Relaxed point defects in Y5Zn2 (C2/c)

Each is one defect in a periodic cell, named by the atoms that it adds and removes. Nearby atoms may have rearranged, and its site needn't be the most stable one. Unless it was free, the lattice is the bulk crystal's, which may come from another functional.

One Y vacancy (Y39Zn16, net moment 6.8 μB), relaxed in r2SCAN:
55
Lattice="16.638 0 -0.3931 16.2657 -6.7342 6.6088 -16.2657 -6.7342 -6.6088" pbc="T T T"
Y -2.901 -6.173 -5.815
Zn 0.426 -6.38 -5.181
Y 3.882 -6.429 -4.958
Y 1.672 -9.319 -3.97
Zn -1.324 -7.973 -4.049
Zn 6.698 -4.801 -4.015
Y -6.419 -5.969 -3.776
Y 6.937 -7.539 -3.252
Zn 1.91 -5.239 -3.271
Y -1.244 -4.386 -3.249
Zn -6.381 -8.71 -2.992
Y 4.598 -10.466 -2.097
Y -3.451 -7.246 -2.111
Y 4.715 -3.782 -2.148
Y 8.459 -3.735 -1.953
Y 8.335 -10.481 -1.924
Y 12.014 -10.496 -1.844
Y 12.2 -3.818 -1.782
Y 0.216 -7.129 -1.734
Y 3.785 -7.134 -1.429
Zn 14.873 -5.397 -0.823
Y 9.913 -7.532 -0.647
Y 9.952 -0.786 -0.603
Zn 6.454 -8.684 -0.493
Zn 6.51 -1.968 -0.547
Y 1.624 -4.198 -0.391
Y 1.588 -11.008 -0.017
Y 15.032 -9.508 -0.032
Y 15.179 -2.645 -0.029
Zn 10.152 -11.5 0.106
Zn 10.182 -4.773 0.15
Y 6.712 -5.922 0.236
Y 6.699 -12.697 0.252
Zn 1.603 -1.372 0.339
Zn 1.819 -8.207 0.482
Y 12.862 -6.321 1.064
Y 4.501 -2.95 1.343
Y 4.495 -9.698 1.449
Y 16.469 -6.44 1.422
Y 8.236 -9.772 1.56
Y 8.202 -3.027 1.555
Y 11.968 -9.746 1.728
Y 20.138 -6.257 1.689
Y 11.94 -2.839 1.681
Zn 22.86 -4.772 2.598
Zn 14.683 -8.305 2.848
Y 9.688 -5.929 2.873
Y 17.952 -9.106 3.01
Y 23.165 -7.535 3.325
Y 14.764 -4.032 3.431
Zn 9.985 -8.691 3.642
Zn 18.079 -5.362 3.688
Y 12.594 -7.174 4.473
Y 19.982 -7.131 5.156
Y 15.968 -6.747 5.209

One Zn vacancy (Y40Zn15, net moment 6.2 μB), relaxed in r2SCAN:
55
Lattice="16.638 0 -0.3931 16.2657 -6.7342 6.6088 -16.2657 -6.7342 -6.6088" pbc="T T T"
Y -3.402 -6.384 -5.446
Y 0.343 -6.286 -5.197
Y 3.835 -6.144 -4.922
Zn 6.649 -4.767 -4.027
Y 1.72 -9.336 -3.914
Zn -1.572 -8.174 -3.809
Y -6.538 -5.942 -3.708
Y 6.897 -7.521 -3.327
Y -1.516 -4.168 -3.099
Zn -6.308 -8.686 -2.969
Y 4.708 -10.443 -2.158
Y 4.777 -3.673 -2.101
Y 8.396 -10.457 -1.956
Y 8.451 -3.719 -1.975
Y -3.581 -7.145 -1.936
Y 0.17 -7.035 -1.775
Y 12.11 -10.507 -1.75
Y 12.104 -3.743 -1.743
Y 3.785 -7.109 -1.506
Zn 14.84 -12.094 -0.733
Zn 14.868 -5.311 -0.714
Zn 6.522 -8.644 -0.553
Y 9.874 -7.552 -0.601
Y 9.872 -0.816 -0.587
Y 1.59 -10.924 -0.463
Zn 6.578 -1.932 -0.541
Y 1.587 -4.152 -0.349
Y 15.099 -9.321 -0.017
Y 15.07 -2.544 0.028
Zn 10.13 -11.543 0.127
Zn 10.147 -4.808 0.135
Y 6.661 -12.657 0.226
Y 6.709 -5.894 0.17
Zn 1.835 -8.198 0.337
Zn 1.825 -1.374 0.408
Y 12.857 -6.357 1.143
Y 4.526 -9.661 1.339
Y 4.515 -2.85 1.348
Y 16.589 -6.464 1.361
Y 8.216 -9.785 1.541
Y 20.241 -6.303 1.561
Y 8.229 -3.049 1.555
Y 11.905 -9.722 1.726
Y 11.921 -2.992 1.754
Zn 22.909 -4.774 2.551
Y 18.027 -9.606 2.69
Zn 14.612 -8.172 2.744
Y 9.731 -5.921 2.898
Y 23.208 -7.522 3.304
Zn 18.252 -5.328 3.438
Y 14.858 -4.229 3.485
Zn 9.952 -8.664 3.619
Y 12.659 -7.143 4.655
Y 16.383 -7.164 4.839
Y 20.034 -7.105 5.062
